Relaxed structures from a DFT study of interstitial H in amorphous In-Ga oxide (In:Ga = 2:1)

They can include metastable forms and reference structures, such as a clean host or a free molecule. Learned potentials proposed many of the starting structures, and made any amorphous part.

A periodic cell (Ga24HIn48O108, charge -1), relaxed in r2SCAN:
181
Lattice="13.2524 0 0 0 13.2524 0 0 0 13.2524" pbc="T T T"
O 13.197 0.952 0.141
O 9.718 6.828 0.104
O 6.468 11.059 0.138
O 10.51 2.141 0.493
O 11.973 4.66 0.53
Ga 12.238 2.73 0.607
Ga 0.552 5.247 0.574
Ga 10.154 5.082 0.715
O 11.77 11.482 0.669
In 4.086 0.184 0.791
O 4.722 9.06 0.827
O 9.715 9.592 0.761
O 1.73 3.854 0.854
Ga 3.642 7.523 0.924
O 1.036 10.079 0.993
O 3.188 11.623 1.012
H 7.159 8.837 1.103
O 7.38 6.227 1.338
O 8.419 12.79 1.251
Ga 12.448 13.013 1.313
O 2.756 1.632 1.48
O 4.352 5.917 1.469
In 3.672 3.841 1.588
In 8.682 8.005 1.693
In 9.952 11.348 1.843
O 7.554 2.541 1.923
In 9.346 1.271 2.091
O 0.915 6.191 2.065
In 0.579 8.264 2.057
Ga 1.718 11.334 2.108
In 6.62 11.446 2.18
O 12.859 2.489 2.343
Ga 5.897 6.41 2.386
O 2.784 8.266 2.409
O 5.402 13.21 2.392
O 11.067 0.002 2.545
O 9.792 5.154 2.467
O 11.668 7.801 2.638
O 0.544 12.742 2.613
In 1.385 1.535 3.109
O 4.644 3.075 3.223
O 8.277 10.691 3.155
O 5.659 7.936 3.399
Ga 4.151 9.17 3.352
In 6.238 1.636 3.453
In 8.223 4.34 3.539
O 5.26 10.65 3.577
O 2.644 10.907 3.588
O 10.053 2.645 3.727
O 8.866 7.689 3.716
O 10.937 10.796 3.743
O 6.309 5.236 3.758
O 0.255 9.537 3.798
Ga 11.87 2.947 3.864
In 1.11 5.15 3.939
In 10.79 6.288 3.947
Ga 11.717 9.146 3.896
O 8.646 0.342 4.067
O 12.275 4.704 4.203
In 4.111 12.345 4.201
In 12.114 12.552 4.348
O 2.687 0.619 4.447
O 1.635 3.182 4.436
O 3.29 5.558 4.362
Ga 4.781 4.466 4.484
O 12.556 1.401 4.787
O 7.469 2.805 4.766
In 7.212 8.214 4.834
O 5.661 0.274 4.917
In 9.034 11.595 4.864
O 0.833 6.916 5.012
Ga 8.999 1.839 5.096
O 9.38 5.247 5.157
O 3.52 8.866 5.171
O 11.285 7.989 5.349
In 1.6 10.262 5.287
In 2.999 2.186 5.787
In 2.769 7.001 5.808
O 0.196 11.796 5.787
O 4.635 3.45 5.966
O 10.711 12.267 6.018
O 6.38 9.448 6.232
O 8.925 9.832 6.158
O 3.224 11.523 6.159
O 6.996 6.602 6.304
O 9.803 1.756 6.739
Ga 8.695 5.918 6.68
In 13.052 7.604 6.718
Ga 10.226 8.72 6.748
O 8.095 12.321 6.678
In 6.165 0.157 6.845
In 12.835 1.477 6.829
In 4.47 9.925 6.775
O 1.422 8.924 6.96
O 4.182 1.068 7.298
Ga 7.475 10.589 7.29
O 1.581 1.473 7.392
O 12.235 3.365 7.42
O 4.042 6.63 7.415
Ga 9.832 13.225 7.401
O 1.459 5.857 7.462
O 9.309 7.413 7.63
O 11.814 9.231 7.595
In 12.431 11.518 7.588
O 5.705 11.557 7.655
In 2.741 12.821 7.714
O 6.922 1.758 7.824
O 11.99 6.2 7.848
Ga 5.84 6.506 7.754
In 5.164 2.973 7.96
Ga 13.221 4.856 7.952
O 11.748 0.268 8.067
O 9.225 4.833 8.102
O 6.207 4.772 8.298
In 10.355 3.053 8.39
O 3.228 3.84 8.391
O 1.159 11.552 8.592
Ga 2.923 5.742 8.711
O 3.895 9.757 8.754
In 1.817 9.476 9.005
O 7.469 10.144 9.062
O 11.094 11.067 9.126
O 9.134 13.242 9.093
O 6.107 7.58 9.212
In 1.86 2.63 9.333
In 10.488 6.169 9.371
O 0.611 4.296 9.582
Ga 11.551 9.367 9.625
In 7.659 4.534 9.686
O 2.409 7.536 9.736
In 5.452 10.983 9.702
O 3.542 12.612 9.676
In 7.479 1.126 9.754
O 8.78 2.792 9.784
In 8.023 8.277 9.786
O 10.196 8.179 9.99
O 0.029 8.904 10.036
O 5.518 2.361 10.072
O 0.87 1.074 10.258
O 11.046 4.043 10.252
O 4.001 5.681 10.27
O 8.518 6.257 10.5
In 10.578 12.515 10.454
O 6.289 12.755 10.556
In 4.474 7.701 10.674
In 1.619 12.372 10.653
O 11.039 1.211 10.948
O 12.025 6.357 10.896
In 4.484 0.77 10.972
O 2.992 2.695 11.132
Ga 12.744 4.573 11.064
In 4.619 4.021 11.226
O 12.774 12.295 11.349
In 1.024 7.446 11.362
O 4.914 9.778 11.393
Ga 12.742 0.997 11.489
O 1.743 10.448 11.465
O 6.684 4.368 11.582
O 11.149 9.77 11.649
In 9.816 2.704 11.712
O 7.957 9.058 11.78
O 9.183 11.849 11.839
O 8.054 1.476 11.958
O 13.052 2.944 12.08
O 0.903 5.493 12.067
O 2.816 0.235 12.228
O 5.933 7.374 12.22
In 11.178 7.713 12.226
Ga 9.371 10.105 12.271
In 7.591 6.098 12.473
O 2.838 7.87 12.534
In 13.002 10.425 12.543
In 7.395 12.753 12.545
O 5.646 0.82 12.845
In 1.864 2.132 12.804
Ga 6.248 9.197 12.835
O 8.941 4.255 12.871
In 3.245 10.059 12.863
O 13.061 8.166 13.026
In 6.838 2.748 13.157
O 4.841 3.408 13.237

A periodic cell (Ga24HIn48O108, charge -1), relaxed in HSE06:
181
Lattice="13.2524 0 0 0 13.2524 0 0 0 13.2524" pbc="T T T"
O 13.193 0.958 0.15
O 9.736 6.833 0.129
O 6.48 11.06 0.139
O 10.501 2.162 0.499
Ga 12.232 2.732 0.61
O 11.974 4.662 0.564
Ga 0.552 5.249 0.578
O 11.731 11.525 0.649
Ga 10.15 5.074 0.722
In 4.071 0.168 0.78
O 1.759 3.874 0.82
O 4.746 9.062 0.795
O 9.707 9.601 0.781
Ga 3.662 7.54 0.932
O 3.159 11.608 0.984
H 7.156 8.85 1.127
O 0.934 10.091 1.074
O 8.44 12.797 1.227
O 7.369 6.24 1.317
Ga 12.445 13.021 1.328
O 2.759 1.635 1.455
In 3.69 3.85 1.55
O 4.353 5.928 1.474
In 8.67 8.005 1.685
In 9.947 11.36 1.85
O 7.536 2.503 1.893
In 9.343 1.271 2.084
O 0.92 6.187 2.078
In 0.592 8.257 2.093
Ga 1.715 11.336 2.112
In 6.61 11.442 2.174
O 12.871 2.485 2.342
Ga 5.902 6.406 2.383
O 2.798 8.292 2.4
O 5.388 13.201 2.375
O 9.763 5.159 2.47
O 11.071 0.012 2.561
O 0.55 12.758 2.609
O 11.677 7.796 2.656
In 1.404 1.544 3.084
O 4.644 3.094 3.192
O 8.274 10.743 3.155
In 6.222 1.641 3.424
O 5.651 7.929 3.4
Ga 4.148 9.162 3.383
In 8.22 4.353 3.561
O 5.237 10.656 3.557
O 2.627 10.924 3.602
O 10.057 2.647 3.716
O 8.833 7.697 3.706
O 10.953 10.8 3.735
O 6.301 5.231 3.756
Ga 11.874 2.941 3.856
In 10.791 6.285 3.934
Ga 11.718 9.148 3.905
O 0.267 9.466 3.864
In 1.106 5.141 3.95
O 8.66 0.348 4.059
O 12.27 4.702 4.18
In 4.104 12.35 4.193
O 2.702 0.635 4.417
O 1.636 3.175 4.428
O 3.278 5.561 4.389
In 12.097 12.572 4.364
Ga 4.76 4.461 4.476
O 7.471 2.796 4.73
O 12.537 1.412 4.811
In 7.189 8.185 4.835
O 5.659 0.281 4.888
In 9.031 11.61 4.864
Ga 9.006 1.842 5.078
O 9.38 5.26 5.148
O 0.83 6.857 5.077
O 3.519 8.856 5.19
O 11.272 7.991 5.348
In 1.594 10.276 5.299
In 2.986 2.169 5.785
In 2.759 6.995 5.841
O 0.17 11.782 5.786
O 4.612 3.438 5.957
O 10.694 12.29 6.004
O 6.384 9.462 6.2
O 8.938 9.865 6.174
O 3.217 11.534 6.156
O 6.999 6.595 6.312
O 9.778 1.781 6.74
Ga 8.706 5.926 6.674
In 13.026 7.627 6.714
Ga 10.226 8.739 6.748
O 8.085 12.333 6.664
In 6.159 0.156 6.81
In 12.841 1.512 6.836
In 4.483 9.951 6.751
O 1.412 8.915 6.953
O 4.174 1.052 7.271
Ga 7.477 10.597 7.272
O 1.578 1.472 7.4
O 12.235 3.389 7.426
O 4.053 6.601 7.418
Ga 9.834 13.25 7.385
O 1.486 5.843 7.52
O 9.322 7.411 7.594
O 11.812 9.257 7.586
In 12.449 11.537 7.603
O 5.709 11.569 7.634
In 2.751 12.814 7.727
O 6.892 1.732 7.825
Ga 5.848 6.483 7.762
In 5.159 2.955 7.949
O 12.01 6.224 7.876
O 11.752 0.279 8.034
Ga 13.226 4.873 7.982
O 9.232 4.854 8.108
O 6.206 4.75 8.312
In 10.352 3.083 8.382
O 3.241 3.805 8.422
O 1.173 11.543 8.598
Ga 2.957 5.705 8.715
O 3.889 9.807 8.711
In 1.83 9.46 8.977
O 7.436 10.13 9.038
O 9.14 13.237 9.079
O 6.112 7.567 9.21
O 11.174 11.079 9.173
In 1.851 2.624 9.358
In 10.465 6.213 9.362
O 0.592 4.27 9.601
Ga 11.574 9.357 9.636
In 7.479 1.115 9.738
In 7.671 4.533 9.686
In 5.462 10.981 9.677
O 3.526 12.625 9.683
O 8.771 2.785 9.764
O 2.468 7.579 9.772
In 8.008 8.292 9.807
O 10.165 8.226 9.925
O 0.053 8.858 10.008
O 5.503 2.335 10.066
O 0.872 1.069 10.286
O 11.038 3.995 10.253
O 3.994 5.665 10.289
O 8.506 6.266 10.492
In 10.559 12.515 10.452
O 6.292 12.747 10.543
In 4.5 7.679 10.678
In 1.617 12.359 10.667
O 11.924 6.325 10.912
In 4.491 0.751 10.974
O 11.033 1.177 10.994
O 2.986 2.701 11.143
Ga 12.714 4.572 11.068
In 4.631 3.993 11.203
In 1.08 7.485 11.383
O 4.93 9.776 11.365
O 12.8 12.284 11.374
Ga 12.74 0.975 11.509
O 1.732 10.455 11.521
O 6.693 4.349 11.567
In 9.813 2.697 11.699
O 11.172 9.709 11.676
O 7.967 9.072 11.784
O 9.18 11.817 11.816
O 8.049 1.465 11.938
O 13.047 2.952 12.097
O 0.841 5.543 12.067
O 2.826 0.242 12.225
O 5.964 7.375 12.197
In 11.231 7.682 12.29
Ga 9.4 10.087 12.284
In 7.591 6.071 12.466
In 7.408 12.739 12.537
O 2.861 7.881 12.551
In 12.995 10.438 12.586
O 5.641 0.793 12.841
In 1.858 2.132 12.795
O 8.959 4.265 12.849
Ga 6.269 9.198 12.819
In 3.295 10.06 12.83
O 13.101 8.166 13.03
In 6.827 2.707 13.14
O 4.865 3.416 13.217

A periodic cell (Ga24HIn48O108, charge +1), relaxed in r2SCAN:
181
Lattice="13.2524 0 0 0 13.2524 0 0 0 13.2524" pbc="T T T"
O 9.827 6.752 0.033
O 6.651 10.922 0.149
O 13.152 0.93 0.174
O 10.485 2.212 0.534
Ga 12.246 2.689 0.623
O 11.981 4.618 0.557
Ga 0.543 5.238 0.599
Ga 10.165 5.003 0.697
O 11.757 11.383 0.713
In 4.09 0.226 0.793
Ga 3.828 7.51 0.822
O 4.835 9.085 0.819
O 9.453 9.574 0.829
O 1.78 3.905 0.891
O 1.129 10.132 0.912
O 3.275 11.627 1.031
O 7.393 6.872 1.201
O 8.412 12.777 1.257
Ga 12.431 12.938 1.309
O 2.755 1.657 1.496
O 4.468 5.932 1.538
In 3.725 3.821 1.614
O 7.573 2.548 1.938
In 9.206 7.795 1.866
In 0.749 8.299 1.931
In 9.905 11.313 1.861
In 9.335 1.244 2.077
O 0.797 6.217 2.104
Ga 1.757 11.392 2.069
In 6.591 11.396 2.184
O 12.869 2.532 2.373
O 9.661 5.323 2.419
Ga 6.044 6.549 2.366
O 2.893 8.174 2.362
O 5.405 13.175 2.385
O 11.061 13.244 2.544
O 11.318 7.774 2.617
O 0.549 12.738 2.6
In 1.37 1.556 3.115
O 4.714 3.069 3.248
O 8.24 10.687 3.203
In 6.288 1.56 3.434
Ga 4.141 9.179 3.375
In 8.29 4.232 3.544
H 3.613 6.316 3.546
O 5.629 7.945 3.485
O 6.447 5.253 3.62
O 5.237 10.654 3.617
O 2.618 10.868 3.563
O 10.002 2.642 3.725
O 0.249 9.376 3.701
O 10.935 10.767 3.737
Ga 11.696 9.103 3.842
Ga 11.823 2.892 3.876
In 0.936 5.131 3.925
O 8.832 7.631 3.895
O 8.582 0.359 4.063
In 10.712 6.245 4.088
O 12.166 4.662 4.243
In 4.072 12.35 4.208
O 3.5 5.705 4.299
In 12.087 12.537 4.346
O 1.721 3.28 4.374
O 2.665 0.655 4.456
Ga 5.016 4.446 4.462
O 12.574 1.395 4.79
O 7.411 2.793 4.804
O 5.617 0.28 4.92
In 7.187 8.246 4.9
In 9.004 11.604 4.882
O 0.84 6.844 5.048
Ga 8.947 1.824 5.133
O 9.364 5.116 5.224
O 3.473 8.858 5.178
In 1.567 10.212 5.25
O 11.311 7.983 5.355
O 0.137 11.681 5.745
In 3.029 2.243 5.77
In 2.695 7.051 5.947
O 4.585 3.625 5.991
O 10.684 12.292 5.997
O 3.177 11.527 6.139
O 8.903 9.856 6.189
O 6.939 6.541 6.282
O 6.354 9.432 6.315
O 9.796 1.755 6.745
Ga 8.638 5.882 6.69
In 13.008 7.602 6.739
Ga 10.2 8.719 6.73
O 8.081 12.34 6.698
In 6.163 0.179 6.836
In 12.822 1.482 6.846
In 4.441 9.957 6.773
O 1.41 8.877 6.96
O 4.182 1.115 7.26
Ga 7.456 10.614 7.323
O 1.577 1.488 7.364
O 12.209 3.357 7.445
Ga 9.829 13.225 7.417
O 1.449 5.832 7.488
O 4.014 6.599 7.452
O 9.258 7.411 7.594
O 11.785 9.225 7.606
In 12.422 11.512 7.592
O 5.675 11.587 7.646
In 2.735 12.855 7.685
O 6.921 1.769 7.83
O 11.962 6.171 7.822
Ga 5.818 6.486 7.752
In 5.171 2.982 7.966
Ga 13.201 4.838 7.971
O 11.743 0.252 8.057
O 9.202 4.837 8.131
O 6.19 4.773 8.338
In 10.323 3.056 8.398
O 3.22 3.795 8.383
O 1.153 11.566 8.57
Ga 2.903 5.663 8.72
O 3.876 9.753 8.754
In 1.786 9.515 9.037
O 9.136 0.008 9.111
O 7.445 10.171 9.098
O 11.084 11.078 9.142
O 6.097 7.582 9.189
In 1.857 2.6 9.34
In 10.481 6.154 9.36
O 0.624 4.28 9.589
Ga 11.522 9.374 9.614
In 7.638 4.535 9.73
O 2.371 7.577 9.737
In 8.028 8.275 9.702
In 5.402 11.041 9.684
O 3.537 12.666 9.653
In 7.472 1.13 9.766
O 8.769 2.8 9.808
O 10.19 8.168 9.958
O 5.543 2.395 10.098
O 13.242 8.964 10.112
O 0.84 1.059 10.247
O 11.046 4.03 10.3
O 3.922 5.685 10.288
O 8.516 6.276 10.479
In 10.534 12.492 10.494
In 4.423 7.736 10.565
In 1.627 12.387 10.647
O 6.274 12.77 10.569
O 12.092 6.356 10.814
In 4.485 0.805 10.99
O 11.022 1.174 11.021
O 3.002 2.702 11.135
Ga 12.761 4.554 11.07
In 4.622 4.052 11.243
In 1.04 7.434 11.366
O 4.867 9.834 11.363
O 1.771 10.456 11.415
O 12.774 12.273 11.372
Ga 12.74 0.973 11.51
O 6.663 4.474 11.623
In 9.81 2.706 11.725
O 11.07 9.727 11.712
O 7.909 8.887 11.802
O 9.124 11.764 11.829
O 8.059 1.472 11.975
O 13.091 2.924 12.103
O 0.889 5.493 12.096
O 2.802 0.256 12.242
O 5.768 7.369 12.194
In 11.234 7.673 12.152
Ga 9.274 10.024 12.307
In 7.599 6.271 12.425
In 12.986 10.408 12.491
O 2.829 7.907 12.57
In 7.39 12.742 12.558
Ga 6.167 9.214 12.674
In 1.873 2.171 12.815
O 5.664 0.806 12.857
O 8.862 4.246 12.908
In 3.216 10.07 12.876
O 13.086 8.172 13.049
In 6.879 2.798 13.148
O 4.857 3.384 13.242

A periodic cell (Ga24HIn48O108, charge +1), relaxed in HSE06:
181
Lattice="13.2524 0 0 0 13.2524 0 0 0 13.2524" pbc="T T T"
O 9.833 6.728 0.053
O 13.127 0.93 0.211
O 6.621 10.948 0.169
O 10.466 2.276 0.573
Ga 12.245 2.685 0.629
O 11.974 4.618 0.58
Ga 0.528 5.245 0.582
Ga 10.143 4.954 0.698
O 11.732 11.373 0.728
In 4.077 0.237 0.785
O 1.853 3.984 0.772
O 4.848 9.091 0.815
Ga 3.864 7.517 0.869
O 9.438 9.568 0.869
O 1.124 10.12 0.951
O 3.255 11.637 0.998
O 7.392 6.853 1.193
O 8.44 12.787 1.234
Ga 12.429 12.918 1.326
O 2.748 1.694 1.462
In 3.754 3.842 1.562
O 4.499 5.937 1.558
O 7.566 2.531 1.927
In 9.195 7.772 1.863
In 9.889 11.317 1.879
In 0.826 8.29 1.968
In 9.339 1.239 2.081
O 0.808 6.209 2.104
Ga 1.767 11.401 2.069
In 6.575 11.414 2.193
O 12.904 2.569 2.375
O 9.636 5.299 2.412
Ga 6.072 6.542 2.393
O 2.936 8.17 2.406
O 5.39 13.187 2.369
O 11.282 7.758 2.62
O 0.564 12.747 2.593
O 11.07 13.247 2.554
In 1.388 1.575 3.096
O 4.711 3.096 3.208
O 8.227 10.74 3.208
In 6.259 1.577 3.412
Ga 4.168 9.171 3.423
In 8.275 4.206 3.521
O 5.66 7.952 3.497
O 6.447 5.241 3.641
H 3.621 6.325 3.582
O 5.218 10.675 3.611
O 2.607 10.886 3.574
O 10.01 2.636 3.712
O 0.26 9.329 3.718
O 10.945 10.767 3.729
Ga 11.699 9.101 3.812
Ga 11.825 2.901 3.862
In 0.91 5.133 3.938
O 8.806 7.619 3.889
O 8.619 0.358 4.064
In 10.685 6.243 4.076
O 12.149 4.675 4.225
In 4.058 12.364 4.213
O 3.515 5.724 4.337
O 2.683 0.691 4.427
O 1.709 3.291 4.383
In 12.063 12.552 4.362
Ga 4.991 4.443 4.456
O 12.552 1.409 4.799
O 7.412 2.769 4.774
O 5.632 0.266 4.885
In 7.193 8.23 4.931
In 8.992 11.62 4.891
Ga 8.96 1.83 5.12
O 0.852 6.809 5.098
O 9.359 5.072 5.184
O 3.478 8.862 5.204
O 11.315 8.003 5.329
In 1.561 10.231 5.252
O 0.115 11.673 5.737
In 3.001 2.241 5.789
O 4.587 3.586 5.974
In 2.69 7.064 5.984
O 10.666 12.306 5.99
O 3.162 11.55 6.132
O 8.89 9.874 6.199
O 6.951 6.53 6.295
O 6.348 9.447 6.302
Ga 8.645 5.839 6.639
In 12.986 7.661 6.71
Ga 10.214 8.76 6.702
O 8.072 12.351 6.693
In 6.157 0.182 6.797
In 12.819 1.538 6.838
O 9.778 1.791 6.751
In 4.446 9.997 6.755
O 1.41 8.881 6.953
O 4.172 1.095 7.231
Ga 7.436 10.635 7.316
Ga 9.835 0.011 7.397
O 1.562 1.481 7.376
O 12.214 3.406 7.437
O 4.037 6.55 7.44
O 9.341 7.352 7.442
O 1.503 5.807 7.53
O 11.784 9.298 7.573
O 5.667 11.614 7.624
In 12.451 11.55 7.605
In 2.743 12.851 7.705
O 6.9 1.744 7.821
O 12.017 6.231 7.831
Ga 5.834 6.462 7.757
O 11.745 0.282 8.014
In 5.181 2.957 7.951
Ga 13.219 4.876 7.993
O 9.221 4.855 8.135
In 10.339 3.083 8.417
O 3.227 3.71 8.378
O 6.189 4.754 8.363
O 1.169 11.568 8.581
Ga 2.969 5.559 8.677
O 3.86 9.834 8.709
In 1.794 9.524 9.034
O 9.131 0.013 9.09
O 7.378 10.202 9.092
In 10.392 6.347 9.211
O 6.08 7.591 9.171
O 11.241 11.125 9.238
In 1.823 2.581 9.366
O 0.606 4.264 9.602
Ga 11.541 9.38 9.63
In 7.668 4.553 9.731
O 10.061 8.344 9.746
In 5.375 11.068 9.669
O 3.533 12.68 9.67
In 7.458 1.134 9.751
O 8.746 2.797 9.791
O 2.458 7.681 9.81
In 7.941 8.348 9.779
O 5.536 2.375 10.088
O 13.243 8.846 10.057
O 0.83 1.038 10.285
O 11.091 3.761 10.341
O 3.891 5.658 10.282
O 8.487 6.334 10.451
In 10.445 12.471 10.492
In 4.454 7.71 10.566
O 6.276 12.774 10.562
In 1.649 12.361 10.685
O 11.793 6.238 10.772
In 4.494 0.804 11
Ga 12.684 4.522 11.044
O 3.009 2.705 11.122
O 11 1.028 11.2
In 4.643 4.031 11.213
In 1.143 7.51 11.402
O 4.874 9.836 11.353
O 1.78 10.401 11.42
O 12.892 12.225 11.471
Ga 12.748 0.903 11.561
O 6.667 4.487 11.59
In 9.816 2.658 11.718
O 11.092 9.585 11.74
O 7.902 8.895 11.848
O 9.102 11.686 11.825
O 8.053 1.453 11.963
O 13.121 2.921 12.139
O 0.693 5.607 12.065
O 2.81 0.277 12.242
O 5.785 7.38 12.175
In 11.335 7.559 12.242
Ga 9.321 9.964 12.339
In 7.6 6.26 12.418
In 12.979 10.389 12.55
In 7.39 12.726 12.557
O 2.837 7.901 12.656
Ga 6.163 9.235 12.678
In 1.87 2.192 12.788
O 5.66 0.794 12.855
O 8.844 4.231 12.881
In 3.237 10.062 12.871
In 6.904 2.795 13.131
O 13.136 8.176 13.066
O 4.904 3.403 13.216

A periodic cell (Ga24HIn48O108, charge +1), relaxed in r2SCAN:
181
Lattice="13.2524 0 0 0 13.2524 0 0 0 13.2524" pbc="T T T"
O 9.82 6.756 0.037
O 13.152 0.921 0.158
O 6.62 10.927 0.184
O 10.476 2.215 0.542
Ga 12.241 2.683 0.64
O 11.978 4.617 0.603
Ga 0.538 5.232 0.612
Ga 10.161 5.004 0.716
O 4.906 8.988 0.748
O 11.752 11.384 0.71
In 4.069 0.171 0.782
O 9.447 9.588 0.847
O 1.75 3.875 0.918
Ga 3.648 7.475 0.916
O 1.096 10.14 0.884
O 3.317 11.525 1.033
O 7.356 6.861 1.212
O 8.398 12.786 1.286
Ga 12.459 12.928 1.312
O 4.46 5.939 1.438
O 2.75 1.62 1.468
H 5.023 9.614 1.482
In 3.709 3.853 1.589
In 9.194 7.785 1.858
In 0.619 8.315 1.924
In 9.928 11.319 1.891
O 7.557 2.543 1.96
In 9.349 1.264 2.113
O 0.883 6.253 2.069
Ga 1.774 11.329 2.087
In 6.698 11.563 2.223
O 2.845 8.345 2.336
O 12.872 2.457 2.37
O 9.64 5.347 2.43
Ga 5.982 6.532 2.374
O 5.391 13.233 2.377
O 11.078 13.23 2.532
O 11.375 7.793 2.604
O 0.585 12.715 2.583
In 1.403 1.518 3.109
O 4.632 3.072 3.239
O 8.25 10.691 3.238
O 5.174 10.62 3.369
In 6.208 1.634 3.467
O 5.614 7.953 3.483
Ga 4.08 9.124 3.524
In 8.253 4.269 3.581
O 6.358 5.219 3.616
O 2.6 10.869 3.619
O 10.041 2.687 3.728
O 0.231 9.426 3.705
O 10.93 10.773 3.772
Ga 11.88 2.917 3.88
In 1.108 5.153 3.918
O 8.865 7.656 3.884
Ga 11.687 9.107 3.874
O 8.733 0.327 4.088
In 10.781 6.221 4.067
O 12.269 4.691 4.173
In 4.103 12.312 4.204
O 3.308 5.578 4.314
O 2.735 0.637 4.442
O 1.611 3.186 4.438
Ga 4.823 4.506 4.442
In 12.075 12.554 4.363
O 12.528 1.384 4.819
O 7.451 2.756 4.804
O 5.762 0.129 4.865
In 7.213 8.278 4.872
In 9.033 11.588 4.921
O 0.826 6.881 5.049
Ga 9.01 1.826 5.122
O 9.389 5.142 5.217
O 3.45 8.831 5.26
In 1.537 10.225 5.294
O 11.31 7.968 5.36
In 3.005 2.245 5.771
In 2.75 6.918 5.847
O 0.156 11.746 5.761
O 4.652 3.522 5.95
O 10.712 12.246 6.067
O 6.321 9.515 6.215
O 8.881 9.812 6.185
O 3.205 11.495 6.154
O 6.976 6.578 6.262
Ga 8.662 5.892 6.692
In 13.045 7.605 6.747
Ga 10.203 8.702 6.731
O 8.094 12.32 6.723
In 6.173 0.164 6.822
O 9.808 1.747 6.762
In 4.423 9.913 6.847
In 12.827 1.481 6.86
O 1.365 8.957 7.008
O 4.198 1.086 7.217
Ga 7.437 10.605 7.314
O 1.585 1.482 7.383
O 4.028 6.614 7.445
Ga 9.83 13.222 7.441
O 12.216 3.361 7.451
O 1.465 5.829 7.484
O 9.27 7.409 7.629
O 11.775 9.225 7.601
In 12.41 11.526 7.59
Ga 5.835 6.469 7.713
O 5.662 11.583 7.662
In 2.746 12.852 7.668
O 6.927 1.746 7.831
O 11.982 6.18 7.832
In 5.187 2.966 7.94
Ga 13.214 4.84 7.968
O 11.745 0.271 8.097
O 9.215 4.83 8.126
O 6.212 4.762 8.303
In 10.333 3.042 8.413
O 3.24 3.791 8.372
O 1.154 11.587 8.57
Ga 2.92 5.663 8.704
O 3.892 9.707 8.827
O 9.13 0.009 9.131
O 6.126 7.584 9.129
In 1.764 9.525 9.06
O 7.43 10.152 9.084
O 11.072 11.077 9.141
In 1.869 2.607 9.336
In 10.501 6.132 9.363
O 0.636 4.284 9.591
Ga 11.519 9.37 9.587
O 3.542 12.67 9.646
In 7.64 4.546 9.721
In 8.055 8.262 9.683
In 5.4 11.072 9.69
In 7.469 1.139 9.773
O 8.765 2.809 9.818
O 2.37 7.587 9.766
O 10.218 8.143 9.982
O 5.533 2.391 10.085
O 13.222 8.943 10.108
O 0.836 1.09 10.267
O 11.049 4.037 10.3
O 3.948 5.695 10.267
O 8.525 6.274 10.491
In 4.451 7.761 10.486
In 10.547 12.505 10.493
In 1.605 12.413 10.615
O 6.282 12.774 10.581
O 12.113 6.345 10.831
In 4.478 0.808 10.994
O 11.01 1.199 11.012
O 3.003 2.687 11.145
Ga 12.773 4.547 11.073
In 4.62 4.049 11.229
O 1.723 10.464 11.35
In 1.013 7.417 11.364
O 4.851 9.885 11.387
O 12.753 12.289 11.353
Ga 12.722 0.991 11.51
O 6.659 4.47 11.616
In 9.795 2.714 11.739
O 11.071 9.749 11.702
O 7.973 8.974 11.75
O 9.149 11.822 11.872
O 8.042 1.482 11.99
O 13.077 2.934 12.118
O 0.91 5.482 12.111
O 5.852 7.453 12.075
In 11.202 7.681 12.119
O 2.792 0.213 12.237
Ga 9.32 10.081 12.329
In 7.588 6.244 12.438
In 12.96 10.423 12.472
O 2.816 7.945 12.608
Ga 6.257 9.265 12.552
In 7.378 12.748 12.56
In 1.86 2.146 12.818
In 3.143 10.08 12.794
O 5.642 0.794 12.86
O 8.854 4.253 12.925
O 13.053 8.175 13.033
In 6.864 2.79 13.173
O 4.85 3.388 13.232
